Relaxed structures from a DFT study of an adlayer of CHC on Ni(111)

They can include metastable forms and reference structures, such as a clean host or a free molecule. Learned potentials proposed many of the starting structures, and made any amorphous part.

A slab (C14H7Ni64, net moment 30.8 μB), relaxed in rev-vdW-DF2 with the first 32 atoms held:
85
Lattice="9.8909 0 0 -4.9455 8.5658 0 0 0 22.5" pbc="T T F"
Ni 0 0 6
Ni 2.473 0 6
Ni 4.946 0 6
Ni 7.418 0 6
Ni -1.236 2.141 6
Ni 1.236 2.141 6
Ni 3.709 2.141 6
Ni 6.182 2.141 6
Ni -2.473 4.283 6
Ni 0 4.283 6
Ni 2.473 4.283 6
Ni 4.946 4.283 6
Ni -3.709 6.424 6
Ni -1.236 6.424 6
Ni 1.236 6.424 6
Ni 3.709 6.424 6
Ni 0 1.428 8.019
Ni 2.473 1.428 8.019
Ni 4.946 1.428 8.019
Ni 7.418 1.428 8.019
Ni -1.236 3.569 8.019
Ni 1.236 3.569 8.019
Ni 3.709 3.569 8.019
Ni 6.182 3.569 8.019
Ni -2.473 5.71 8.019
Ni 0 5.71 8.019
Ni 2.473 5.71 8.019
Ni 4.946 5.71 8.019
Ni -3.709 7.852 8.019
Ni -1.236 7.852 8.019
Ni 1.236 7.852 8.019
Ni 3.709 7.852 8.019
Ni 1.239 0.721 10.009
Ni 3.725 0.744 10.001
Ni 6.189 0.721 10.042
Ni 7.42 2.815 10.03
Ni -0.032 2.873 10.035
Ni 2.468 2.885 10.012
Ni 6.201 4.94 9.999
Ni -1.207 5.021 10.02
Ni 3.739 4.994 10.01
Ni 2.431 7.137 10.018
Ni 4.957 7.115 10.005
Ni 8.67 0.689 10.06
Ni 4.955 2.858 10.11
Ni 1.231 4.989 10.058
Ni -2.499 7.123 10.092
Ni -0.032 7.143 10.058
Ni -2.248 4.236 11.932
Ni 2.564 0.126 12.02
Ni 4.96 0.053 12.047
Ni 1.119 2.149 11.977
Ni 3.628 6.497 11.963
Ni 3.545 2.273 12.149
Ni 2.543 4.417 12.119
Ni 5.996 5.931 12.148
Ni 1.114 6.408 12.058
Ni -4.809 8.442 12.133
Ni 2.396 8.508 12.062
Ni 8.659 2.029 12.165
Ni -1.369 6.479 12.292
Ni 5.52 3.447 12.871
C 4.521 5.02 12.932
C -3.45 7.607 13.067
C 4.976 1.601 13.226
Ni -0.009 4.024 13.241
C 8.728 0.423 13.284
C 2.186 3.02 13.254
C 3.863 0.825 13.48
C -1.718 3.322 13.45
C 3.37 5.427 13.528
C -0.022 6.06 13.532
C -2.786 6.588 13.646
Ni 6.715 1.585 13.785
C 1.133 2.656 13.992
C 7.832 0.145 14.233
C 7.005 3.439 14.178
H 3.423 0.544 14.441
H 3 5.611 14.537
C 0.179 5.434 14.639
H -2.685 6.193 14.657
H 0.912 1.978 14.815
H 2.822 7.97 15.032
H 6.854 4.008 15.102
H 0.401 5.392 15.696

A slab (C14H7Ni64, net moment 31.1 μB), relaxed in rev-vdW-DF2 with the first 32 atoms held:
85
Lattice="9.8909 0 0 -4.9455 8.5658 0 0 0 22.5" pbc="T T F"
Ni 0 0 6
Ni 2.473 0 6
Ni 4.946 0 6
Ni 7.418 0 6
Ni -1.236 2.141 6
Ni 1.236 2.141 6
Ni 3.709 2.141 6
Ni 6.182 2.141 6
Ni -2.473 4.283 6
Ni 0 4.283 6
Ni 2.473 4.283 6
Ni 4.946 4.283 6
Ni -3.709 6.424 6
Ni -1.236 6.424 6
Ni 1.236 6.424 6
Ni 3.709 6.424 6
Ni 0 1.428 8.019
Ni 2.473 1.428 8.019
Ni 4.946 1.428 8.019
Ni 7.418 1.428 8.019
Ni -1.236 3.569 8.019
Ni 1.236 3.569 8.019
Ni 3.709 3.569 8.019
Ni 6.182 3.569 8.019
Ni -2.473 5.71 8.019
Ni 0 5.71 8.019
Ni 2.473 5.71 8.019
Ni 4.946 5.71 8.019
Ni -3.709 7.852 8.019
Ni -1.236 7.852 8.019
Ni 1.236 7.852 8.019
Ni 3.709 7.852 8.019
Ni 2.455 7.079 9.949
Ni 1.258 0.706 10.034
Ni 6.21 0.707 10.022
Ni 0.004 2.836 10.039
Ni 7.437 2.832 10.045
Ni 2.523 2.861 10.034
Ni 5.007 2.889 10.044
Ni -1.275 4.972 10.015
Ni 3.669 4.999 10.021
Ni 6.135 5.055 10.016
Ni -0.006 7.098 10.039
Ni -2.465 7.169 10.034
Ni 3.724 0.733 10.055
Ni 8.67 0.736 10.066
Ni 1.244 4.985 10.077
Ni 4.901 7.153 10.079
Ni 2.572 8.255 11.89
Ni 1.301 2.156 11.972
Ni 7.073 4.188 12.029
Ni 0.039 4.288 11.988
Ni -3.671 6.548 12.022
Ni 0.08 8.522 11.951
Ni 0.129 0.13 12.134
Ni 4.035 2.215 12.114
Ni -1.34 6.314 12.105
Ni 4.704 4.831 12.175
Ni 6.461 1.776 12.342
Ni 2.439 4.187 12.297
Ni -1.103 2.276 12.427
Ni 1.137 6.424 12.382
Ni 2.649 0.072 12.681
C 5.567 3.436 12.957
C -1.448 4.791 13.118
C 8.524 0.334 13.299
C 2.654 1.81 13.301
C 2.524 5.82 13.304
C -0.865 7.614 13.347
Ni 4.027 7.032 13.473
C -3.742 7.814 13.472
C 5.203 2.355 13.667
C 1.944 2.886 13.684
C -0.845 3.729 13.687
C 0.43 7.625 13.725
C 7.765 1.361 13.771
C 3.591 5.162 13.821
C 5.75 6.844 14.276
H 1.491 3.213 14.619
H 0.99 7.975 14.592
H 5.03 2.011 14.684
H -0.5 3.529 14.704
H 3.786 4.621 14.746
H 7.544 1.676 14.795
H 6.195 6.179 15.01

A slab (C14H7Ni64, net moment 30.8 μB), relaxed in rev-vdW-DF2 with the first 32 atoms held:
85
Lattice="9.8909 0 0 -4.9455 8.5658 0 0 0 22.5" pbc="T T F"
Ni 0 0 6
Ni 2.473 0 6
Ni 4.946 0 6
Ni 7.418 0 6
Ni -1.236 2.141 6
Ni 1.236 2.141 6
Ni 3.709 2.141 6
Ni 6.182 2.141 6
Ni -2.473 4.283 6
Ni 0 4.283 6
Ni 2.473 4.283 6
Ni 4.946 4.283 6
Ni -3.709 6.424 6
Ni -1.236 6.424 6
Ni 1.236 6.424 6
Ni 3.709 6.424 6
Ni 0 1.428 8.019
Ni 2.473 1.428 8.019
Ni 4.946 1.428 8.019
Ni 7.418 1.428 8.019
Ni -1.236 3.569 8.019
Ni 1.236 3.569 8.019
Ni 3.709 3.569 8.019
Ni 6.182 3.569 8.019
Ni -2.473 5.71 8.019
Ni 0 5.71 8.019
Ni 2.473 5.71 8.019
Ni 4.946 5.71 8.019
Ni -3.709 7.852 8.019
Ni -1.236 7.852 8.019
Ni 1.236 7.852 8.019
Ni 3.709 7.852 8.019
Ni 0.021 2.809 9.948
Ni 1.302 0.714 10.006
Ni 6.224 0.743 10.038
Ni 8.697 0.71 10.005
Ni 4.978 2.846 10.015
Ni 2.518 2.874 10.002
Ni -1.258 5.01 10.011
Ni 3.666 5.031 10.034
Ni 6.172 5.012 10.044
Ni -2.518 7.146 10.048
Ni 0.009 7.108 10.026
Ni 2.416 7.162 10
Ni 3.749 0.662 10.051
Ni 1.209 4.944 10.129
Ni 4.932 7.141 10.07
Ni 7.449 2.87 10.206
Ni 1.311 2.201 11.934
Ni 4.866 4.241 11.944
Ni 0.153 0.125 11.983
Ni 3.657 2.083 11.96
Ni -0.546 3.826 11.99
Ni -1.328 6.498 11.958
Ni 3.411 6.755 12.058
Ni 0.242 8.423 12.099
Ni 7.752 0.545 12.218
Ni 6.088 2.21 12.305
Ni 7.169 4.536 12.336
Ni 0.922 6.012 12.306
Ni 2.571 4.273 12.388
Ni 5.85 6.499 12.402
Ni 2.514 0.036 12.914
C 7.854 2.979 12.97
C 2.011 7.622 12.964
C 4.737 1.262 13.245
C 0.812 3.482 13.232
C 4.353 5.659 13.173
C -2.372 6.835 13.424
Ni -0.395 2.019 13.631
C 0.862 7.395 13.635
C 7.528 1.841 13.696
C 3.976 4.471 13.689
C 1.227 4.695 13.708
C 0.865 0.411 13.752
C 3.551 1.343 13.875
C -2.917 5.678 13.863
H 4.096 3.94 14.633
H 0.467 7.412 14.649
H 7.061 1.658 14.666
H 1.39 5.014 14.741
C 0.208 0.649 14.842
H 3.167 1.865 14.752
H 6.663 5.311 14.844
H -0.064 0.288 15.826

A slab (C16H8Ni64, net moment 29.5 μB), relaxed in rev-vdW-DF2 with the first 32 atoms held:
88
Lattice="9.8909 0 0 -4.9455 8.5658 0 0 0 22.5" pbc="T T F"
Ni 0 0 6
Ni 2.473 0 6
Ni 4.946 0 6
Ni 7.418 0 6
Ni -1.236 2.141 6
Ni 1.236 2.141 6
Ni 3.709 2.141 6
Ni 6.182 2.141 6
Ni -2.473 4.283 6
Ni 0 4.283 6
Ni 2.473 4.283 6
Ni 4.946 4.283 6
Ni -3.709 6.424 6
Ni -1.236 6.424 6
Ni 1.236 6.424 6
Ni 3.709 6.424 6
Ni 0 1.428 8.019
Ni 2.473 1.428 8.019
Ni 4.946 1.428 8.019
Ni 7.418 1.428 8.019
Ni -1.236 3.569 8.019
Ni 1.236 3.569 8.019
Ni 3.709 3.569 8.019
Ni 6.182 3.569 8.019
Ni -2.473 5.71 8.019
Ni 0 5.71 8.019
Ni 2.473 5.71 8.019
Ni 4.946 5.71 8.019
Ni -3.709 7.852 8.019
Ni -1.236 7.852 8.019
Ni 1.236 7.852 8.019
Ni 3.709 7.852 8.019
Ni 1.206 0.663 10.012
Ni 3.633 0.708 9.951
Ni 6.2 0.748 9.954
Ni 8.616 0.759 10.005
Ni 7.442 2.896 10.004
Ni 3.7 4.927 10.031
Ni 6.13 5.029 10.002
Ni 2.506 7.095 10.004
Ni 4.964 7.151 10.039
Ni 2.489 2.81 10.075
Ni 0.063 2.873 10.052
Ni -1.19 5.033 10.066
Ni 1.245 4.962 10.057
Ni -2.448 7.129 10.108
Ni 0.039 7.163 10.098
Ni 4.968 2.832 10.187
Ni 4.837 0.469 11.834
Ni 7.29 4.448 11.887
Ni 3.846 6.254 11.95
Ni 2.159 8.32 12.029
Ni 9.434 0.009 12.091
Ni 1.257 1.764 12.102
Ni -1.08 2.407 12.062
Ni 6.464 2.194 12.189
Ni 2.258 4.005 12.184
Ni 1.364 6.169 12.159
Ni -1.105 6.771 12.342
Ni -3.599 6.932 12.361
Ni -0.248 4.49 12.512
Ni 4.184 2.644 12.599
C 0.589 7.675 12.924
C 7.83 1.215 13.033
C 1.017 0.187 13.139
C 2.401 2.514 13.312
C -2.801 5.547 13.341
Ni 3.063 0.369 13.374
C 3.44 5.203 13.406
Ni 5.292 4.904 13.457
C 8.207 0.06 13.607
C 5.699 2.926 13.726
C 2.115 5.278 13.7
C -1.468 5.46 13.707
C -0.384 3.058 13.784
C -0.38 7.855 13.887
C -3.393 8.022 14.116
C 3.183 2.039 14.288
H 1.576 5.14 14.644
H 3.295 8.13 14.574
H -1.075 5.403 14.728
C 5.895 3.564 14.826
H -0.312 7.563 14.945
C -0.279 2.83 14.997
H -3.597 7.569 15.082
H 3.547 2.313 15.275
H 6.43 3.655 15.761
H -0.11 2.547 16.017

A slab (C16H8Ni64, net moment 30.4 μB), relaxed in rev-vdW-DF2 with the first 32 atoms held:
88
Lattice="9.8909 0 0 -4.9455 8.5658 0 0 0 22.5" pbc="T T F"
Ni 0 0 6
Ni 2.473 0 6
Ni 4.946 0 6
Ni 7.418 0 6
Ni -1.236 2.141 6
Ni 1.236 2.141 6
Ni 3.709 2.141 6
Ni 6.182 2.141 6
Ni -2.473 4.283 6
Ni 0 4.283 6
Ni 2.473 4.283 6
Ni 4.946 4.283 6
Ni -3.709 6.424 6
Ni -1.236 6.424 6
Ni 1.236 6.424 6
Ni 3.709 6.424 6
Ni 0 1.428 8.019
Ni 2.473 1.428 8.019
Ni 4.946 1.428 8.019
Ni 7.418 1.428 8.019
Ni -1.236 3.569 8.019
Ni 1.236 3.569 8.019
Ni 3.709 3.569 8.019
Ni 6.182 3.569 8.019
Ni -2.473 5.71 8.019
Ni 0 5.71 8.019
Ni 2.473 5.71 8.019
Ni 4.946 5.71 8.019
Ni -3.709 7.852 8.019
Ni -1.236 7.852 8.019
Ni 1.236 7.852 8.019
Ni 3.709 7.852 8.019
Ni 6.141 0.724 9.976
Ni 8.607 0.742 9.969
Ni 0.053 2.85 10.02
Ni 7.413 2.891 9.997
Ni 3.726 4.942 10.034
Ni -1.208 5.003 10.021
Ni 2.486 7.075 9.955
Ni 4.97 7.165 10.013
Ni 1.227 0.682 10.057
Ni 3.685 0.72 10.063
Ni 2.505 2.825 10.112
Ni 4.973 2.857 10.12
Ni 1.271 4.972 10.083
Ni 6.159 5.046 10.063
Ni -2.444 7.145 10.065
Ni 0.03 7.114 10.062
Ni 3.768 6.37 11.905
Ni 2.265 8.326 11.873
Ni 4.894 0.048 11.988
Ni -1.171 2.305 12.004
Ni 7.401 4.31 11.973
Ni 9.482 0.065 12.07
Ni 6.383 2.071 12.122
Ni 0.032 4.252 12.081
Ni 1.239 1.893 12.202
Ni -1.206 6.404 12.181
Ni 4.075 2.307 12.336
Ni 2.474 4.132 12.257
Ni 1.269 6.267 12.324
Ni -3.644 6.982 12.27
C 7.724 1.163 13.049
C 1.047 0.201 13.132
Ni 5.122 4.793 13.142
C 2.497 2.618 13.322
C -3.069 5.556 13.285
C 0.056 7.221 13.301
C 3.383 5.43 13.434
Ni 3.023 0.259 13.496
C -0.144 2.918 13.536
C 5.538 2.868 13.544
C 8.179 0.004 13.551
C -1.797 5.304 13.629
C 2.084 5.373 13.808
C -3.479 7.985 14.13
C -0.206 8.266 14.1
C 3.182 1.959 14.268
H -1.265 4.935 14.501
H 3.286 8.023 14.489
C 5.615 3.543 14.633
H 1.573 5.099 14.733
H 5.357 0.207 14.847
C -0.105 2.89 14.78
H -3.793 7.492 15.045
H 3.669 2.218 15.205
H 5.957 3.715 15.643
H 0.001 2.807 15.844

A slab (C16H8Ni64, net moment 30.5 μB), relaxed in rev-vdW-DF2 with the first 32 atoms held:
88
Lattice="9.8909 0 0 -4.9455 8.5658 0 0 0 22.5" pbc="T T F"
Ni 0 0 6
Ni 2.473 0 6
Ni 4.946 0 6
Ni 7.418 0 6
Ni -1.236 2.141 6
Ni 1.236 2.141 6
Ni 3.709 2.141 6
Ni 6.182 2.141 6
Ni -2.473 4.283 6
Ni 0 4.283 6
Ni 2.473 4.283 6
Ni 4.946 4.283 6
Ni -3.709 6.424 6
Ni -1.236 6.424 6
Ni 1.236 6.424 6
Ni 3.709 6.424 6
Ni 0 1.428 8.019
Ni 2.473 1.428 8.019
Ni 4.946 1.428 8.019
Ni 7.418 1.428 8.019
Ni -1.236 3.569 8.019
Ni 1.236 3.569 8.019
Ni 3.709 3.569 8.019
Ni 6.182 3.569 8.019
Ni -2.473 5.71 8.019
Ni 0 5.71 8.019
Ni 2.473 5.71 8.019
Ni 4.946 5.71 8.019
Ni -3.709 7.852 8.019
Ni -1.236 7.852 8.019
Ni 1.236 7.852 8.019
Ni 3.709 7.852 8.019
Ni 2.491 7.082 9.933
Ni 3.688 0.706 10.024
Ni 6.142 0.748 10.024
Ni 8.603 0.743 9.956
Ni 0.042 2.857 10.035
Ni 7.399 2.866 10.015
Ni 3.726 4.946 10.043
Ni -1.193 5.002 10.018
Ni 0.035 7.095 10.046
Ni 4.952 7.149 10.013
Ni 1.223 0.682 10.066
Ni 2.483 2.831 10.083
Ni 4.984 2.883 10.076
Ni 1.28 4.992 10.136
Ni 6.165 5.045 10.065
Ni -2.444 7.144 10.066
Ni -2.44 4.263 11.926
Ni 3.673 6.333 11.936
Ni 2.222 8.234 11.885
Ni -0.018 8.474 11.938
Ni 9.481 0.03 12.012
Ni 3.966 2.109 12.027
Ni -1.196 2.276 12.019
Ni 0.051 4.264 12.105
Ni 1.188 1.87 12.24
Ni -1.237 6.359 12.219
Ni -3.719 6.872 12.218
Ni 2.484 4.071 12.29
Ni 6.321 2.029 12.452
Ni 5.103 4.531 12.829
Ni 1.213 6.237 12.945
C 7.79 1.028 13.014
C 1.009 0.131 13.132
Ni 2.978 0.07 13.172
C 6.699 5.424 13.217
C 2.609 2.483 13.254
C 3.497 5.271 13.427
C -0.123 2.89 13.531
C 3.284 8.41 13.502
C -1.917 5.2 13.6
C -0.403 7.549 13.555
C 5.725 3.228 13.936
C 3.385 1.706 14.022
C 2.298 5.133 14.037
C -3.47 7.841 14.037
C 0.43 7.061 14.447
H -1.414 4.827 14.488
H 3.379 7.909 14.463
C 6.373 2.352 14.564
C -0.096 2.856 14.777
H 4.004 1.83 14.906
H 1.992 4.672 14.979
H -3.636 7.358 14.994
H 6.835 1.788 15.354
H 0.608 7.01 15.518
H 0.008 2.798 15.843

A slab (C16H8Ni64, net moment 30.2 μB), relaxed in rev-vdW-DF2 with the first 32 atoms held:
88
Lattice="9.8909 0 0 -4.9455 8.5658 0 0 0 22.5" pbc="T T F"
Ni 0 0 6
Ni 2.473 0 6
Ni 4.946 0 6
Ni 7.418 0 6
Ni -1.236 2.141 6
Ni 1.236 2.141 6
Ni 3.709 2.141 6
Ni 6.182 2.141 6
Ni -2.473 4.283 6
Ni 0 4.283 6
Ni 2.473 4.283 6
Ni 4.946 4.283 6
Ni -3.709 6.424 6
Ni -1.236 6.424 6
Ni 1.236 6.424 6
Ni 3.709 6.424 6
Ni 0 1.428 8.019
Ni 2.473 1.428 8.019
Ni 4.946 1.428 8.019
Ni 7.418 1.428 8.019
Ni -1.236 3.569 8.019
Ni 1.236 3.569 8.019
Ni 3.709 3.569 8.019
Ni 6.182 3.569 8.019
Ni -2.473 5.71 8.019
Ni 0 5.71 8.019
Ni 2.473 5.71 8.019
Ni 4.946 5.71 8.019
Ni -3.709 7.852 8.019
Ni -1.236 7.852 8.019
Ni 1.236 7.852 8.019
Ni 3.709 7.852 8.019
Ni 1.234 0.677 10.05
Ni 3.707 0.704 9.99
Ni -0.035 2.834 9.988
Ni 2.47 2.83 10.024
Ni 4.988 2.888 10.022
Ni 7.395 2.86 10.034
Ni 1.239 4.94 10.008
Ni -1.235 5.015 10.041
Ni 2.474 7.136 10.02
Ni 4.958 7.155 9.979
Ni 6.18 0.73 10.066
Ni 8.648 0.669 10.119
Ni 3.705 4.971 10.055
Ni 6.158 5.04 10.052
Ni 0.022 7.097 10.053
Ni -2.435 7.158 10.085
Ni 3.929 2.155 11.918
Ni 3.82 6.45 11.932
Ni 1.032 2.064 11.999
Ni 8.601 2.164 12.044
Ni -0.055 4.226 12.044
Ni 7.396 4.298 11.987
Ni -0.121 8.552 11.964
Ni 1.363 6.145 12.055
Ni -3.727 6.699 12.077
Ni 2.508 4.072 12.195
Ni 2.291 8.376 12.241
Ni 2.492 0.17 12.299
Ni 6.207 2.193 12.321
Ni -1.172 6.397 12.442
Ni 9.502 0.006 13.041
C 2.479 2.452 13.054
Ni 5.005 4.619 13.1
C 0.875 7.503 13.145
C 7.544 1.361 13.296
C 6.667 5.428 13.305
C 3.337 5.417 13.36
C -0.1 2.832 13.477
C -3.559 7.986 13.548
C 3.125 1.431 13.63
C -1.954 5.239 13.726
C 2.027 5.294 13.672
C -0.332 7.534 13.736
C 5.551 2.853 13.864
C 7.917 0.313 14.06
H 3.549 1.229 14.609
H -1.511 4.768 14.603
H 1.451 5.072 14.571
C -4.281 8.097 14.608
C -0.028 2.888 14.722
H -0.731 7.831 14.705
C 5.189 3.499 14.878
H 2.672 8.461 15.02
H -4.496 7.946 15.655
H 0.035 2.858 15.792
H 4.925 3.777 15.883
